Relaxed structures: I-43d Bi4Ge3O12(100) on F-43m GaN(100)

1 cell of Bi4Ge3O12(100) on 10 of GaN(100), with [010] along [02-1]; the film is strained by −4.0% and −4.0% in the plane and +2.4% along its normal. The learned potential PET-MAD placed the film on the substrate, for up to three pairs of terminations. DFT then relaxed up to 6 Å on each side of the interface, with the rest of the substrate held and the rest of the film rigid, and the same atoms of each slab alone.

The strained slab of I-43d Bi4Ge3O12(100) alone (28 Bi, 21 Ge and 84 O atoms), relaxed in r2SCAN+rVV10:
133
Lattice="-3.1795 9.5386 0 -9.5386 -3.1795 0 0 0 34.56" pbc="T T F"
O -0.57 0.431 6.589
Ge -0.302 0.346 8.205
O -7.501 1.456 8.303
O -8.375 -1.628 8.776
Bi -3.97 0.331 8.87
Bi -1.991 3.089 8.872
Ge -7.774 0.008 9.215
O -1.739 0.748 9.225
O -3.954 2.542 9.186
O -12.308 5.437 9.258
O -6.528 7.815 9.36
O -2.447 5.083 9.463
O -7.666 5.192 9.545
Bi -7.953 3.079 9.945
O -6.209 -0.328 10.024
O -10.06 3.947 9.968
Bi -10.467 6.163 10.031
O -9.068 0.583 10.273
Ge -7.091 6.592 10.421
Ge -11.187 2.793 10.691
O -3.737 0.392 11.036
O -1.942 2.868 11.08
Bi -4.268 8.182 11.398
Bi -4.507 4.456 11.494
O -5.687 6.306 11.458
O -3.046 6.385 11.668
O -8.303 7.046 11.661
O -6.591 3.638 11.846
Ge -2.803 1.587 11.918
O -11.632 5.694 11.883
O -10.121 2.256 11.998
Bi -5.696 -0.375 12.168
O -7.615 -1.421 12.268
Bi -9.501 0.196 12.364
O -7.552 1.209 12.513
O -1.637 0.656 12.826
O -3.944 2.511 12.868
Ge -11.143 6.717 13.245
Ge -7.144 2.727 13.253
O -4.679 4.903 13.632
O -4.146 7.801 13.624
O -8.371 3.705 14.027
O -9.891 5.804 14.027
Bi -10.523 3.45 14.118
Bi -7.739 6.058 14.119
O -8.973 -2.365 14.585
O -5.188 -1.444 14.558
O -9.896 1.415 14.559
O -6.111 2.335 14.585
Ge -4.362 6.346 14.572
Bi -1.469 0.182 15.026
Bi -4.077 2.968 15.028
O -3.822 0.817 15.12
O -1.723 2.334 15.118
O -2.933 6.052 15.533
O -5.79 6.64 15.535
Ge -4.753 -0.423 15.913
Ge -10.332 0.392 15.913
O -10.061 3.622 16.297
O -8.203 5.887 16.298
O -8.832 -0.02 16.695
O -6.253 -0.007 16.693
Bi -7.756 -1.912 16.795
Bi -7.33 1.886 16.792
O -0.24 0.583 17.247
O -5.306 2.568 17.247
O -3.765 -0.957 17.258
O -1.784 4.108 17.255
Ge -9.133 4.755 17.252
Bi -2.465 6.131 17.712
Bi -6.263 6.556 17.713
O -4.356 5.055 17.811
O -4.369 7.633 17.811
O -8.001 3.826 18.207
O -10.263 5.687 18.207
Ge -4.77 3.555 18.593
Ge -3.954 9.133 18.591
O -7.839 -1.442 18.971
O -7.248 1.414 18.969
O -2.012 0.525 19.387
O -3.532 2.624 19.387
Bi -4.164 0.27 19.478
Bi -1.38 2.879 19.479
Ge -7.542 -0.013 19.932
O -5.794 3.994 19.945
O -2.009 4.915 19.918
O -6.716 7.774 19.919
O -2.931 8.694 19.945
Bi -7.828 3.362 20.386
Bi -10.436 6.147 20.389
O -10.181 3.997 20.48
O -8.082 5.514 20.478
O -6.112 -0.307 20.893
O -8.969 0.281 20.895
Ge -11.164 2.771 21.254
Ge -7.176 6.768 21.261
O -3.711 0.459 21.673
O -1.824 2.718 21.651
O -3.163 6.355 21.95
Bi -4.161 8.306 22.149
O -5.776 6.418 22.238
Bi -4.724 4.501 22.344
O -11.655 5.797 22.489
Ge -2.779 1.605 22.602
O -8.199 7.255 22.62
O -10.276 2.22 22.677
O -6.84 3.92 22.846
O -7.509 -1.314 22.899
Bi -9.43 0.129 23.027
Bi -5.711 -0.116 23.123
O -7.591 1.315 23.069
O -1.565 0.692 23.478
O -3.957 2.542 23.501
Ge -11.114 6.807 23.837
Ge -7.287 2.719 24.098
O -3.716 7.833 24.224
O -4.714 5.024 24.488
O -9.971 5.661 24.541
Bi -7.729 6.085 24.47
Bi -10.802 3.558 24.615
O -8.66 3.342 24.979
O -8.845 -1.946 25.056
O -6.063 2.134 25.147
O -5.292 -1.594 25.213
Ge -4.356 6.58 25.299
O -1.828 2.734 25.381
O -3.635 0.57 25.476
Bi -1.294 0.769 25.668
Bi -4.033 2.82 25.672
O -5.992 7.218 25.697
O -2.932 6.294 26.239
Ge -4.078 -0.93 26.358
O -4.114 -0.886 27.997

The interface (28 Bi, 90 Ga, 21 Ge, 90 N and 84 O atoms), relaxed in r2SCAN+rVV10:
313
Lattice="-3.1795 9.5386 0 -9.5386 -3.1795 0 0 0 53.76" pbc="T T F"
Ga -7.947 -1.59 6.758
Ga -11.127 1.589 6.758
Ga -4.768 1.589 6.758
Ga -7.947 4.769 6.758
Ga -4.768 7.948 6.758
N -9.617 -1.588 7.32
N -6.281 -1.588 7.326
N -9.461 1.591 7.326
N -6.438 1.592 7.32
N -3.102 1.591 7.326
N -9.617 4.771 7.32
N -6.281 4.771 7.326
N -3.258 4.771 7.32
N -6.438 7.951 7.32
N -3.102 7.95 7.326
Ga -9.537 0 8.453
Ga -6.36 0.003 8.453
Ga -3.178 0.001 8.453
Ga -0.001 0.003 8.453
Ga -9.539 3.183 8.453
Ga -6.358 3.18 8.453
Ga -3.18 3.183 8.453
Ga -9.537 6.36 8.453
Ga -6.36 6.362 8.453
Ga -3.178 6.359 8.453
N -7.949 0.005 9.582
N -4.769 -0.003 9.581
N -1.59 0.005 9.582
N -11.128 3.185 9.582
N -7.949 3.177 9.581
N -4.769 3.185 9.582
N -1.589 3.177 9.581
N -11.128 6.356 9.581
N -7.949 6.364 9.582
N -4.769 6.356 9.581
Ga -7.948 -1.589 10.702
Ga -4.769 -1.589 10.703
Ga -7.948 1.591 10.703
Ga -4.769 1.591 10.702
Ga -1.589 1.591 10.703
Ga -11.128 4.77 10.703
Ga -7.948 4.771 10.702
Ga -4.769 4.77 10.703
Ga -1.589 4.771 10.702
Ga -4.769 7.95 10.702
N -9.539 -1.59 11.822
N -6.359 -1.59 11.822
N -9.539 1.59 11.822
N -6.359 1.59 11.822
N -3.18 1.59 11.822
N -9.539 4.769 11.822
N -6.359 4.769 11.822
N -3.18 4.769 11.822
N -6.359 7.949 11.822
N -3.18 7.949 11.822
Ga -9.539 0 12.946
Ga -6.359 0 12.946
Ga -3.18 0 12.946
Ga 0 0 12.946
Ga -9.539 3.18 12.946
Ga -6.359 3.18 12.946
Ga -3.18 3.18 12.946
Ga -9.539 6.359 12.946
Ga -6.359 6.359 12.946
Ga -3.179 6.359 12.946
N -7.949 0 14.07
N -4.769 0 14.07
N -1.59 0 14.07
N -11.128 3.179 14.07
N -7.949 3.179 14.07
N -4.769 3.179 14.07
N -1.59 3.179 14.07
N -11.128 6.359 14.07
N -7.949 6.359 14.07
N -4.769 6.359 14.07
Ga -7.949 -1.59 15.194
Ga -4.769 -1.59 15.194
Ga -7.949 1.59 15.194
Ga -4.769 1.59 15.194
Ga -1.59 1.59 15.194
Ga -11.128 4.769 15.194
Ga -7.949 4.769 15.194
Ga -4.769 4.769 15.194
Ga -1.59 4.769 15.194
Ga -4.769 7.949 15.194
N -9.539 -1.59 16.318
N -6.359 -1.59 16.318
N -9.539 1.59 16.318
N -6.359 1.59 16.318
N -3.18 1.59 16.318
N -9.539 4.769 16.318
N -6.359 4.769 16.318
N -3.18 4.769 16.318
N -6.359 7.949 16.318
N -3.18 7.949 16.318
Ga -9.539 0 17.442
Ga -6.359 0 17.442
Ga -3.18 0 17.442
Ga 0 0 17.442
Ga -9.539 3.18 17.442
Ga -6.359 3.18 17.442
Ga -3.18 3.18 17.442
Ga -9.539 6.359 17.442
Ga -6.359 6.359 17.442
Ga -3.179 6.359 17.442
N -7.949 0 18.566
N -4.769 0 18.566
N -1.59 0 18.566
N -11.128 3.179 18.566
N -7.949 3.179 18.566
N -4.769 3.179 18.566
N -1.59 3.179 18.566
N -11.128 6.359 18.566
N -7.949 6.359 18.566
N -4.769 6.359 18.566
Ga -7.949 -1.59 19.69
Ga -4.769 -1.59 19.69
Ga -7.949 1.59 19.69
Ga -4.769 1.59 19.69
Ga -1.59 1.59 19.69
Ga -11.128 4.769 19.69
Ga -7.949 4.769 19.69
Ga -4.769 4.769 19.69
Ga -1.59 4.769 19.69
Ga -4.769 7.949 19.69
N -9.536 -1.581 20.805
N -6.36 -1.58 20.812
N -9.54 1.576 20.812
N -6.362 1.583 20.811
N -3.182 1.59 20.799
N -9.537 4.765 20.815
N -6.36 4.75 20.819
N -3.179 4.755 20.81
N -6.364 7.956 20.805
N -3.175 7.952 20.805
Ga -9.53 -3.164 21.916
Ga -9.542 -0.008 21.949
Ga -3.202 0.014 21.927
Ga -9.528 3.159 21.926
Ga -3.191 3.159 21.938
Ga -9.528 6.371 21.924
Ga -6.374 6.358 21.91
Ga -3.166 6.352 21.906
Ga -6.351 0.009 21.952
Ga -6.359 3.151 21.957
N -1.587 0.044 23.014
N -11.121 3.136 23.041
N -11.126 6.365 23.04
N -4.768 6.39 22.997
N -7.954 0.008 23.07
N -4.765 0.005 23.071
N -7.965 3.145 23.077
N -4.767 3.138 23.067
N -1.6 3.145 23.065
N -7.942 6.363 23.052
Ga -11.076 4.743 24.089
Ga -7.999 4.764 24.14
Ga -4.743 4.773 24.083
Ga -4.778 7.994 24.056
Ga -7.858 -1.56 24.186
Ga -4.779 -1.563 24.214
Ga -1.665 1.59 24.224
Ga -1.635 4.707 24.199
Ga -4.745 1.548 24.307
Ga -7.957 1.55 24.256
N -3.25 4.805 25.227
N -6.354 4.88 25.218
N -3.176 8.062 25.224
N -9.505 -1.64 25.317
N -6.322 -1.636 25.278
N -9.573 4.622 25.316
N -6.282 8.008 25.285
N -9.599 1.428 25.374
N -3.169 1.526 25.391
N -6.372 1.591 25.351
Ga -6.411 3.234 26.057
Ga -3.113 6.367 26.117
Ga -9.588 6.311 26.176
Ge -12.578 6.362 26.369
Ga -9.62 -0.138 26.494
Ga -2.893 0.053 26.471
Bi -5.97 6.502 26.766
Bi -9.812 2.951 27.085
O -11.087 6.36 27.329
O -1.226 0.108 27.421
O -8.078 6.214 27.382
O -2.247 6.576 27.629
O -7.23 3.544 27.69
O -3.375 -1.104 27.949
O -8.276 -0.392 27.958
O -10.579 0.482 27.999
Ge -7.852 4.937 28.606
Bi -6.793 -1.578 29.045
O -5.297 0.186 28.95
Ge -9.313 0.327 29.311
O -9.395 4.708 29.321
O -6.457 5.459 29.447
Ge -3.768 -0.463 29.518
Bi -6.58 1.876 29.488
O -8.957 2.048 29.588
O -2.664 0.703 30.213
O -7.588 0.077 30.319
O -1.966 5.55 30.317
O -4.652 7.279 30.369
Bi -0.49 -0.034 30.497
Bi -2.811 3.08 30.481
O -10.193 -0.592 30.553
O -7.479 7.983 30.8
O -7.804 -2.59 30.894
O -4.951 2.173 31.071
Bi -9.614 3.503 31.125
Ge -3.319 6.343 31.056
O -7.299 3.362 31.276
Bi -6.512 6.134 31.479
O -8.646 5.664 31.814
O -3.916 4.916 31.924
O -2.686 7.749 31.938
Ge -6.044 2.746 32.322
Ge -9.976 6.667 32.308
O -0.744 0.51 32.61
O -2.716 2.594 32.616
O -6.472 -1.325 33.084
O -6.516 1.266 33.084
Bi -4.598 -0.238 33.176
Bi -8.39 0.179 33.175
Ge -1.724 1.559 33.629
O -9.109 2.183 33.616
O -5.529 3.718 33.642
O -10.639 5.76 33.642
O -7.058 7.295 33.615
Bi -3.522 4.432 34.086
Bi -3.108 8.225 34.084
O -11.558 3.172 34.175
O -4.609 6.306 34.177
O -10.295 -0.528 34.59
O -2.689 0.466 34.592
Ge -10.072 2.739 34.971
Ge -6.097 6.739 34.97
O -5.072 -0.379 35.356
O -7.917 0.318 35.355
Bi -6.774 3.346 35.849
O -9.119 3.969 35.752
O -7.048 5.506 35.75
Bi -9.393 6.129 35.852
Ge -6.495 -0.032 36.31
O -10.543 1.716 36.313
O -4.745 4.014 36.305
O -11.422 5.463 36.304
O -5.628 7.76 36.315
Bi -9.873 -0.311 36.769
Bi -3.118 0.25 36.77
O -0.957 0.524 36.868
O -2.494 2.595 36.868
O -6.84 -1.454 37.264
O -6.147 1.391 37.264
Ge -12.443 5.933 37.649
Ge -3.724 3.546 37.65
O -6.991 3.773 38.026
O -9.178 5.703 38.029
O -3.292 5.034 38.444
O -3.336 7.625 38.444
Bi -10.957 2.942 38.536
Bi -5.211 6.538 38.535
O -8.709 -2.641 39.003
O -10.238 0.936 38.975
O -4.28 2.581 39.003
Ge -8.083 4.738 38.99
O -5.93 8.542 38.976
Bi -6.702 -1.927 39.446
Bi -6.287 1.866 39.444
O -7.788 -0.053 39.537
O -5.199 -0.007 39.535
O -9.048 3.646 39.953
O -7.115 5.831 39.951
Ge -3.721 -0.467 40.318
Ge -9.31 0.337 40.312
O -11.408 2.804 40.708
O -4.735 6.659 40.73
O -0.759 2.271 41.007
Bi -0.386 0.111 41.206
O -2.812 0.653 41.295
Bi -3.12 2.817 41.401
O -7.887 -2.378 41.546
O -8.931 1.311 41.734
Ge -3.302 6.301 41.659
O -7.427 8.068 41.677
O -5.161 2.013 41.904
O -8.837 5.799 41.957
Bi -9.508 3.491 42.085
O -7.326 3.646 42.126
Bi -6.68 5.919 42.181
O -2.879 7.76 42.536
O -3.682 4.845 42.559
Ge -10.028 6.677 42.895
Ge -6.24 2.705 43.156
O -0.315 0.757 43.282
Bi -4.574 -0.253 43.527
O -2.798 2.405 43.545
O -6.621 -1.259 43.599
Bi -8.548 -0.075 43.672
O -6.965 1.383 44.036
O -10.285 5.502 44.113
O -5.612 3.908 44.205
O -7.231 7.352 44.27
Ge -1.578 1.375 44.356
O -11.402 2.789 44.438
O -4.608 6.616 44.534
Bi -3.576 4.577 44.729
Bi -12.153 4.682 44.726
O -2.504 -0.116 44.754
O -10.149 -0.721 45.297
Ge -5.862 7.55 45.415
O -5.865 7.493 47.055
